Relaxed surfaces of TlRh2O4 (P21/m)

Miller indices refer to the conventional cell with roughly a = 5.3 Å, b = 6.1 Å, c = 6.6 Å, beta = 105.5°. A slab's termination, or an adsorbate's site, needn't be the most stable one. Unless it was free, the lattice is the bulk crystal's, which may come from another functional.

A (001) slab with O added as an adsorbate (17 O, 8 Rh and 4 Tl atoms), relaxed in RPBE with the first 19 atoms held:
29
Lattice="5.4163 0 0 0 6.2597 0 0 0 27.6651" pbc="T T F"
Tl 2.762 1.565 6.318
O 1.857 0.021 8.248
O 1.857 3.109 8.248
O 4.537 1.565 8.259
O 4.549 4.695 8.335
Rh 0.942 1.565 9.248
Rh 0.947 4.695 9.226
Rh 3.651 3.133 9.26
Rh 3.651 6.257 9.26
O 2.74 1.565 10.227
O 0.051 3.143 10.223
O 2.747 4.695 10.228
O 0.051 6.246 10.223
Tl 4.364 4.695 12.508
Tl 1.316 1.565 12.657
O 0.212 0.013 14.942
O 2.933 1.565 14.937
O 0.212 3.116 14.942
O 2.94 4.695 14.939
Rh 2.038 0.008 15.927
Rh 4.732 1.565 15.945
Rh 2.038 3.122 15.927
Rh 4.716 4.695 15.917
O 1.138 1.565 16.806
O 3.826 3.134 16.911
O 3.826 6.256 16.911
O 1.116 4.695 16.954
O 1.141 4.695 18.373
Tl 3.752 4.701 19.212

A (001) slab with O added as an adsorbate (17 O, 8 Rh and 4 Tl atoms), relaxed in RPBE with the first 19 atoms held:
29
Lattice="5.4163 0 0 0 6.2597 0 0 0 27.6651" pbc="T T F"
Tl 2.762 1.565 6.318
O 1.857 0.021 8.248
O 1.857 3.109 8.248
O 4.537 1.565 8.259
O 4.549 4.695 8.335
Rh 0.942 1.565 9.248
Rh 0.947 4.695 9.226
Rh 3.651 3.133 9.26
Rh 3.651 6.257 9.26
O 2.74 1.565 10.227
O 0.051 3.143 10.223
O 2.747 4.695 10.228
O 0.051 6.246 10.223
Tl 4.364 4.695 12.508
Tl 1.316 1.565 12.657
O 0.212 0.013 14.942
O 2.933 1.565 14.937
O 0.212 3.116 14.942
O 2.94 4.695 14.939
Rh 2.057 0.001 15.903
Rh 2.057 3.129 15.903
Rh 4.755 4.695 15.913
Rh 4.682 1.565 15.982
O 3.806 3.191 16.897
O 1.186 4.695 16.906
O 3.806 6.199 16.897
O 1.657 1.565 17.196
O 0.342 1.565 17.666
Tl 2.927 4.695 18.904

A (001) slab with Cl added as an adsorbate (1 Cl, 16 O, 8 Rh and 4 Tl atoms), relaxed in RPBE with the first 19 atoms held:
29
Lattice="5.4163 0 0 0 6.2597 0 0 0 27.6651" pbc="T T F"
Tl 2.762 1.565 6.318
O 1.857 0.021 8.248
O 1.857 3.109 8.248
O 4.537 1.565 8.259
O 4.549 4.695 8.335
Rh 0.942 1.565 9.248
Rh 0.947 4.695 9.226
Rh 3.651 3.133 9.26
Rh 3.651 6.257 9.26
O 2.74 1.565 10.227
O 0.051 3.143 10.223
O 2.747 4.695 10.228
O 0.051 6.246 10.223
Tl 4.364 4.695 12.508
Tl 1.316 1.565 12.657
O 0.212 0.013 14.942
O 2.933 1.565 14.937
O 0.212 3.116 14.942
O 2.94 4.695 14.939
Rh 4.726 1.563 15.937
Rh 2.033 3.132 15.931
Rh 4.733 4.695 15.94
Rh 2.032 6.258 15.932
O 1.12 1.565 16.817
O 1.127 4.696 16.833
O 3.834 3.132 16.862
O 3.832 6.255 16.892
Tl 4.032 5.874 20.082
Cl 1.326 0.546 20.75

A (001) slab with Cl added as an adsorbate (1 Cl, 16 O, 8 Rh and 4 Tl atoms), relaxed in RPBE with the first 19 atoms held:
29
Lattice="5.4163 0 0 0 6.2597 0 0 0 27.6651" pbc="T T F"
Tl 2.762 1.565 6.318
O 1.857 0.021 8.248
O 1.857 3.109 8.248
O 4.537 1.565 8.259
O 4.549 4.695 8.335
Rh 0.942 1.565 9.248
Rh 0.947 4.695 9.226
Rh 3.651 3.133 9.26
Rh 3.651 6.257 9.26
O 2.74 1.565 10.227
O 0.051 3.143 10.223
O 2.747 4.695 10.228
O 0.051 6.246 10.223
Tl 4.364 4.695 12.508
Tl 1.316 1.565 12.657
O 0.212 0.013 14.942
O 2.933 1.565 14.937
O 0.212 3.116 14.942
O 2.94 4.695 14.939
Rh 4.728 1.566 15.937
Rh 2.03 3.136 15.93
Rh 4.737 4.694 15.942
Rh 2.029 6.253 15.932
O 1.129 1.567 16.811
O 3.831 6.256 16.846
O 3.828 3.134 16.857
O 1.127 4.692 16.892
Tl 1.112 4.537 19.999
Cl 1.12 0.958 20.512

A (001) slab with Cl added as an adsorbate (1 Cl, 16 O, 8 Rh and 4 Tl atoms), relaxed in RPBE with the first 19 atoms held:
29
Lattice="5.4163 0 0 0 6.2597 0 0 0 27.6651" pbc="T T F"
Tl 2.762 1.565 6.318
O 1.857 0.021 8.248
O 1.857 3.109 8.248
O 4.537 1.565 8.259
O 4.549 4.695 8.335
Rh 0.942 1.565 9.248
Rh 0.947 4.695 9.226
Rh 3.651 3.133 9.26
Rh 3.651 6.257 9.26
O 2.74 1.565 10.227
O 0.051 3.143 10.223
O 2.747 4.695 10.228
O 0.051 6.246 10.223
Tl 4.364 4.695 12.508
Tl 1.316 1.565 12.657
O 0.212 0.013 14.942
O 2.933 1.565 14.937
O 0.212 3.116 14.942
O 2.94 4.695 14.939
Rh 4.728 1.565 15.937
Rh 2.03 3.137 15.932
Rh 4.736 4.695 15.94
Rh 2.03 6.252 15.932
O 1.13 1.565 16.801
O 3.829 3.134 16.854
O 1.123 4.695 16.906
O 3.829 6.255 16.854
Tl 0.928 4.695 19.882
Cl 0.973 1.565 20.266

A (001) slab (16 O, 8 Rh and 4 Tl atoms), relaxed in RPBE with the first 19 atoms held:
28
Lattice="5.4163 0 0 0 6.2597 0 0 0 27.6651" pbc="T T F"
Tl 2.762 1.565 6.318
O 1.857 0.021 8.248
O 1.857 3.109 8.248
O 4.537 1.565 8.259
O 4.549 4.695 8.335
Rh 0.942 1.565 9.248
Rh 0.947 4.695 9.226
Rh 3.651 3.133 9.26
Rh 3.651 6.257 9.26
O 2.74 1.565 10.227
O 0.051 3.143 10.223
O 2.747 4.695 10.228
O 0.051 6.246 10.223
Tl 4.364 4.695 12.508
Tl 1.316 1.565 12.657
O 0.212 0.013 14.942
O 2.933 1.565 14.937
O 0.212 3.116 14.942
O 2.94 4.695 14.939
Rh 2.028 0.003 15.905
Rh 4.732 1.565 15.94
Rh 2.028 3.126 15.904
Rh 4.737 4.695 15.917
O 1.129 1.565 16.831
O 3.823 3.152 16.917
O 1.141 4.694 16.905
O 3.822 6.238 16.918
Tl 2.906 4.692 18.845
